Relaxed structures from a DFT study of OSiO adsorbed on Si-terminated NbSi2(10-12)

They can include metastable forms and reference structures, such as a clean host or a free molecule. Learned potentials proposed many of the starting structures, and made any amorphous part.

A slab (Nb27O2Si61), relaxed in rev-vdW-DF2 with the first 45 atoms held:
90
Lattice="14.3393 0 0 -4.658 10.7008 0 0 0 22.5" pbc="T T F"
Si 10.837 1.617 6
Si 6.56 2.243 6.037
Si -0.275 5.184 6
Si 9.787 5.81 6.037
Si 2.952 8.751 6
Si -1.325 9.377 6.037
Si 13.782 0.504 6.487
Si 2.67 4.071 6.487
Si 5.897 7.638 6.487
Nb 8.364 0.541 6.881
Si 4.105 1.081 6.863
Nb 11.592 4.108 6.881
Si 7.332 4.648 6.863
Nb 0.479 7.674 6.881
Si 10.559 8.215 6.863
Nb 0.284 2.986 7.313
Nb 3.511 6.553 7.313
Nb 6.738 10.12 7.313
Nb 1.702 0.082 7.744
Nb 4.929 3.648 7.744
Nb 8.156 7.215 7.744
Si 9.119 3.031 7.763
Si -1.993 6.598 7.763
Si 1.234 10.165 7.763
Si 12.238 1.901 8.138
Si 1.126 5.468 8.138
Si 4.353 9.035 8.138
Si 6.803 2.023 8.588
Si 2.526 2.649 8.626
Si 10.03 5.59 8.588
Si 5.753 6.216 8.626
Si -1.082 9.157 8.588
Si 8.981 9.783 8.626
Si 9.748 0.911 9.076
Si -1.364 4.478 9.076
Si 1.863 8.045 9.076
Nb 4.331 0.947 9.47
Si 0.071 1.487 9.451
Nb 7.558 4.514 9.47
Si 3.298 5.054 9.451
Nb 10.785 8.081 9.47
Si 6.525 8.621 9.451
Nb 10.589 3.393 9.901
Nb -0.523 6.96 9.901
Nb 2.704 10.526 9.901
Nb 12.002 0.479 10.318
Si 5.088 3.428 10.32
Nb 0.893 4.061 10.307
Si 8.299 7.002 10.338
Nb 4.121 7.633 10.333
Si -2.781 10.558 10.318
Si 8.206 2.306 10.707
Si 11.456 5.861 10.698
Si 0.322 9.442 10.709
Si 2.746 2.428 11.225
Si 12.824 3.058 11.17
Si 5.981 6.001 11.19
Si 1.736 6.649 11.187
Si 9.203 9.541 11.177
Si 4.936 10.234 11.239
Si 5.696 1.344 11.717
Si 8.931 4.905 11.698
Si -2.196 8.444 11.746
Nb 0.324 1.411 12.024
Nb 6.75 8.534 12.019
Nb 3.53 4.946 12.051
Si 10.402 1.906 12.227
Si -0.626 5.474 12.172
Si 2.531 9.024 12.154
Nb 3.359 0.201 12.422
Nb 6.571 3.791 12.42
Nb 9.809 7.336 12.437
Si 12.393 0.576 12.913
Nb 7.945 0.893 12.861
Si 1.164 3.846 12.94
Nb 11.188 4.465 12.864
Nb 0.072 8.02 12.874
Si 4.518 7.217 13.015
Si 4.157 2.631 13.217
Si 7.366 6.233 13.237
Si -3.676 9.892 13.154
Si -1.203 2.973 13.609
Si 8.912 3.325 13.62
Si 1.711 6.209 13.591
Si -2.138 6.776 13.593
Si 4.529 9.481 13.609
Si 1.023 10.417 13.592
O 7.393 9.856 13.829
O 9.849 8.803 14.247
Si 8.202 8.589 14.739

A slab (Nb27O2Si61), relaxed in rev-vdW-DF2 with the first 45 atoms held:
90
Lattice="14.3393 0 0 -4.658 10.7008 0 0 0 22.5" pbc="T T F"
Si 10.837 1.617 6
Si 6.56 2.243 6.037
Si -0.275 5.184 6
Si 9.787 5.81 6.037
Si 2.952 8.751 6
Si -1.325 9.377 6.037
Si 13.782 0.504 6.487
Si 2.67 4.071 6.487
Si 5.897 7.638 6.487
Nb 8.364 0.541 6.881
Si 4.105 1.081 6.863
Nb 11.592 4.108 6.881
Si 7.332 4.648 6.863
Nb 0.479 7.674 6.881
Si 10.559 8.215 6.863
Nb 0.284 2.986 7.313
Nb 3.511 6.553 7.313
Nb 6.738 10.12 7.313
Nb 1.702 0.082 7.744
Nb 4.929 3.648 7.744
Nb 8.156 7.215 7.744
Si 9.119 3.031 7.763
Si -1.993 6.598 7.763
Si 1.234 10.165 7.763
Si 12.238 1.901 8.138
Si 1.126 5.468 8.138
Si 4.353 9.035 8.138
Si 6.803 2.023 8.588
Si 2.526 2.649 8.626
Si 10.03 5.59 8.588
Si 5.753 6.216 8.626
Si -1.082 9.157 8.588
Si 8.981 9.783 8.626
Si 9.748 0.911 9.076
Si -1.364 4.478 9.076
Si 1.863 8.045 9.076
Nb 4.331 0.947 9.47
Si 0.071 1.487 9.451
Nb 7.558 4.514 9.47
Si 3.298 5.054 9.451
Nb 10.785 8.081 9.47
Si 6.525 8.621 9.451
Nb 10.589 3.393 9.901
Nb -0.523 6.96 9.901
Nb 2.704 10.526 9.901
Nb 12.008 0.496 10.342
Si 5.109 3.43 10.322
Nb 0.891 4.051 10.318
Si 8.308 6.994 10.324
Nb 4.119 7.629 10.301
Si -2.789 10.55 10.338
Si 8.222 2.303 10.713
Si 11.455 5.871 10.707
Si 0.343 9.433 10.699
Si 2.768 2.437 11.189
Si 12.84 3.075 11.194
Si 5.957 5.998 11.249
Si 1.708 6.628 11.175
Si 9.235 9.562 11.151
Si 4.958 10.204 11.178
Si 5.684 1.31 11.745
Si 8.932 4.902 11.712
Si -2.166 8.452 11.669
Nb 0.333 1.377 12.03
Nb 3.527 4.967 12.032
Nb 6.755 8.508 12.038
Si 10.439 1.928 12.179
Si -0.657 5.452 12.245
Si 2.597 9.015 12.183
Nb 6.593 3.768 12.425
Nb 9.816 7.339 12.408
Nb 3.337 0.222 12.466
Nb 7.966 0.889 12.876
Si 1.206 3.822 12.936
Nb 11.196 4.45 12.85
Si 4.389 7.394 12.935
Nb 0.073 8.03 12.864
Si 12.338 0.177 13.038
Si 4.247 2.783 13.173
Si 7.406 6.194 13.222
Si 9.766 9.687 13.506
Si 12.686 2.519 13.603
Si 8.925 3.298 13.603
Si 1.775 6.258 13.591
Si -2.183 6.858 13.606
Si 5 9.797 13.58
Si 1.101 10.343 13.585
O 1.403 0.26 13.7
O 3.409 1.687 14.226
Si 1.719 1.772 14.707

A slab (Nb27O2Si61), relaxed in rev-vdW-DF2 with the first 45 atoms held:
90
Lattice="14.3393 0 0 -4.658 10.7008 0 0 0 22.5" pbc="T T F"
Si 10.837 1.617 6
Si 6.56 2.243 6.037
Si -0.275 5.184 6
Si 9.787 5.81 6.037
Si 2.952 8.751 6
Si -1.325 9.377 6.037
Si 13.782 0.504 6.487
Si 2.67 4.071 6.487
Si 5.897 7.638 6.487
Nb 8.364 0.541 6.881
Si 4.105 1.081 6.863
Nb 11.592 4.108 6.881
Si 7.332 4.648 6.863
Nb 0.479 7.674 6.881
Si 10.559 8.215 6.863
Nb 0.284 2.986 7.313
Nb 3.511 6.553 7.313
Nb 6.738 10.12 7.313
Nb 1.702 0.082 7.744
Nb 4.929 3.648 7.744
Nb 8.156 7.215 7.744
Si 9.119 3.031 7.763
Si -1.993 6.598 7.763
Si 1.234 10.165 7.763
Si 12.238 1.901 8.138
Si 1.126 5.468 8.138
Si 4.353 9.035 8.138
Si 6.803 2.023 8.588
Si 2.526 2.649 8.626
Si 10.03 5.59 8.588
Si 5.753 6.216 8.626
Si -1.082 9.157 8.588
Si 8.981 9.783 8.626
Si 9.748 0.911 9.076
Si -1.364 4.478 9.076
Si 1.863 8.045 9.076
Nb 4.331 0.947 9.47
Si 0.071 1.487 9.451
Nb 7.558 4.514 9.47
Si 3.298 5.054 9.451
Nb 10.785 8.081 9.47
Si 6.525 8.621 9.451
Nb 10.589 3.393 9.901
Nb -0.523 6.96 9.901
Nb 2.704 10.526 9.901
Nb 12.01 0.505 10.322
Si 5.089 3.427 10.318
Nb 0.888 4.061 10.302
Si 8.317 7.006 10.328
Nb 4.126 7.626 10.337
Si -2.796 10.561 10.32
Si 8.224 2.299 10.708
Si 11.451 5.868 10.703
Si 0.337 9.437 10.712
Si 12.833 3.064 11.161
Si 1.708 6.639 11.175
Si 9.2 9.56 11.226
Si 2.71 2.412 11.25
Si 4.923 10.181 11.262
Si 5.94 6.028 11.374
Si 5.707 1.324 11.721
Si 8.936 4.872 11.703
Si -2.175 8.471 11.707
Nb 0.29 1.376 12.048
Nb 3.502 4.917 12.013
Nb 6.794 8.549 11.965
Si 10.433 1.973 12.177
Si -0.664 5.481 12.196
Si 2.549 9.074 12.236
Nb 3.359 0.198 12.412
Nb 6.58 3.751 12.389
Nb 9.835 7.33 12.401
Nb 7.995 0.926 12.867
Si 1.13 3.809 12.931
Nb 11.18 4.484 12.87
Nb 0.074 8.026 12.862
Si 12.246 0.38 12.953
Si 4.049 7.311 13.001
Si 4.195 2.645 13.198
Si -3.708 9.769 13.209
Si 7.513 6.32 13.327
Si 12.925 2.773 13.576
Si 8.898 3.333 13.632
Si 1.672 6.14 13.584
Si -2.187 6.883 13.605
Si 1.05 10.449 13.633
Si 5.429 10.373 13.886
Si 5.888 7.893 14.313
O 6.75 6.591 14.878
O 5.586 9.257 15.202

A slab (Nb27O2Si61), relaxed in rev-vdW-DF2 with the first 45 atoms held:
90
Lattice="14.3393 0 0 -4.658 10.7008 0 0 0 22.5" pbc="T T F"
Si 10.837 1.617 6
Si 6.56 2.243 6.037
Si -0.275 5.184 6
Si 9.787 5.81 6.037
Si 2.952 8.751 6
Si -1.325 9.377 6.037
Si 13.782 0.504 6.487
Si 2.67 4.071 6.487
Si 5.897 7.638 6.487
Nb 8.364 0.541 6.881
Si 4.105 1.081 6.863
Nb 11.592 4.108 6.881
Si 7.332 4.648 6.863
Nb 0.479 7.674 6.881
Si 10.559 8.215 6.863
Nb 0.284 2.986 7.313
Nb 3.511 6.553 7.313
Nb 6.738 10.12 7.313
Nb 1.702 0.082 7.744
Nb 4.929 3.648 7.744
Nb 8.156 7.215 7.744
Si 9.119 3.031 7.763
Si -1.993 6.598 7.763
Si 1.234 10.165 7.763
Si 12.238 1.901 8.138
Si 1.126 5.468 8.138
Si 4.353 9.035 8.138
Si 6.803 2.023 8.588
Si 2.526 2.649 8.626
Si 10.03 5.59 8.588
Si 5.753 6.216 8.626
Si -1.082 9.157 8.588
Si 8.981 9.783 8.626
Si 9.748 0.911 9.076
Si -1.364 4.478 9.076
Si 1.863 8.045 9.076
Nb 4.331 0.947 9.47
Si 0.071 1.487 9.451
Nb 7.558 4.514 9.47
Si 3.298 5.054 9.451
Nb 10.785 8.081 9.47
Si 6.525 8.621 9.451
Nb 10.589 3.393 9.901
Nb -0.523 6.96 9.901
Nb 2.704 10.526 9.901
Nb 12.003 0.484 10.318
Si 5.081 3.426 10.324
Nb 0.891 4.062 10.301
Si 8.324 6.983 10.338
Nb 4.123 7.63 10.342
Si -2.776 10.564 10.322
Si 8.228 2.304 10.707
Si 11.455 5.866 10.699
Si 0.337 9.437 10.713
Si 2.73 2.431 11.25
Si 12.82 3.062 11.176
Si 6.007 5.995 11.152
Si 1.731 6.637 11.178
Si 9.222 9.571 11.188
Si 4.955 10.208 11.194
Si 5.705 1.335 11.713
Si 8.946 4.886 11.67
Si -2.2 8.444 11.745
Nb 0.299 1.4 12.032
Nb 3.528 4.94 12.038
Nb 6.788 8.511 12.03
Si 10.455 1.885 12.243
Si -0.63 5.448 12.183
Si 2.554 9.062 12.18
Nb 3.366 0.201 12.426
Nb 6.589 3.772 12.408
Nb 9.793 7.356 12.465
Si 12.315 0.254 12.936
Nb 7.97 0.883 12.851
Si 1.163 3.827 12.936
Nb 11.185 4.463 12.864
Nb 0.082 8.022 12.876
Si 4.453 7.31 13.039
Si 4.18 2.627 13.222
Si -3.637 9.917 13.172
Si 6.542 6.119 13.507
Si 12.88 2.685 13.592
Si 8.929 3.291 13.606
Si 1.774 6.23 13.58
Si -2.126 6.777 13.585
Si 4.803 9.653 13.602
Si 1.041 10.432 13.604
O 7.86 7.393 13.699
O 9.865 8.82 14.227
Si 8.175 8.903 14.709

A slab (Nb27O2Si61), relaxed in rev-vdW-DF2 with the first 45 atoms held:
90
Lattice="14.3393 0 0 -4.658 10.7008 0 0 0 22.5" pbc="T T F"
Si 10.837 1.617 6
Si 6.56 2.243 6.037
Si -0.275 5.184 6
Si 9.787 5.81 6.037
Si 2.952 8.751 6
Si -1.325 9.377 6.037
Si 13.782 0.504 6.487
Si 2.67 4.071 6.487
Si 5.897 7.638 6.487
Nb 8.364 0.541 6.881
Si 4.105 1.081 6.863
Nb 11.592 4.108 6.881
Si 7.332 4.648 6.863
Nb 0.479 7.674 6.881
Si 10.559 8.215 6.863
Nb 0.284 2.986 7.313
Nb 3.511 6.553 7.313
Nb 6.738 10.12 7.313
Nb 1.702 0.082 7.744
Nb 4.929 3.648 7.744
Nb 8.156 7.215 7.744
Si 9.119 3.031 7.763
Si -1.993 6.598 7.763
Si 1.234 10.165 7.763
Si 12.238 1.901 8.138
Si 1.126 5.468 8.138
Si 4.353 9.035 8.138
Si 6.803 2.023 8.588
Si 2.526 2.649 8.626
Si 10.03 5.59 8.588
Si 5.753 6.216 8.626
Si -1.082 9.157 8.588
Si 8.981 9.783 8.626
Si 9.748 0.911 9.076
Si -1.364 4.478 9.076
Si 1.863 8.045 9.076
Nb 4.331 0.947 9.47
Si 0.071 1.487 9.451
Nb 7.558 4.514 9.47
Si 3.298 5.054 9.451
Nb 10.785 8.081 9.47
Si 6.525 8.621 9.451
Nb 10.589 3.393 9.901
Nb -0.523 6.96 9.901
Nb 2.704 10.526 9.901
Si 5.086 3.42 10.314
Nb 0.901 4.067 10.31
Si 8.315 6.989 10.336
Nb 4.114 7.627 10.307
Si -2.784 10.564 10.323
Nb 12.005 0.52 10.393
Si 8.189 2.302 10.697
Si 11.461 5.862 10.713
Si 0.329 9.435 10.707
Si 2.764 2.419 11.206
Si 12.839 3.096 11.154
Si 5.948 5.966 11.246
Si 1.728 6.634 11.155
Si 9.15 9.566 11.243
Si 4.971 10.227 11.215
Si 5.694 1.321 11.713
Si 8.936 4.892 11.691
Si -2.219 8.448 11.762
Nb 0.343 1.455 11.988
Nb 3.524 4.939 12.039
Nb 6.694 8.414 12.04
Si 10.337 1.91 12.155
Si -0.622 5.527 12.161
Si 2.563 9.048 12.191
Nb 3.366 0.195 12.426
Nb 6.579 3.748 12.409
Nb 9.789 7.328 12.446
Nb 7.944 0.888 12.869
Si 1.257 3.903 12.932
Nb 11.195 4.458 12.881
Si 4.309 7.345 12.941
Nb 0.064 8.031 12.869
Si 12.404 1.18 13.184
Si 4.163 2.63 13.214
Si 7.41 6.132 13.227
Si -3.686 9.921 13.166
Si -0.962 3.33 13.621
Si 8.899 3.327 13.63
Si 1.841 6.359 13.575
Si -2.166 6.805 13.609
Si 4.789 9.634 13.588
Si 1.028 10.425 13.607
Si 7.984 9.325 13.948
O 9.62 8.951 14.254
O 12.357 0.151 14.538
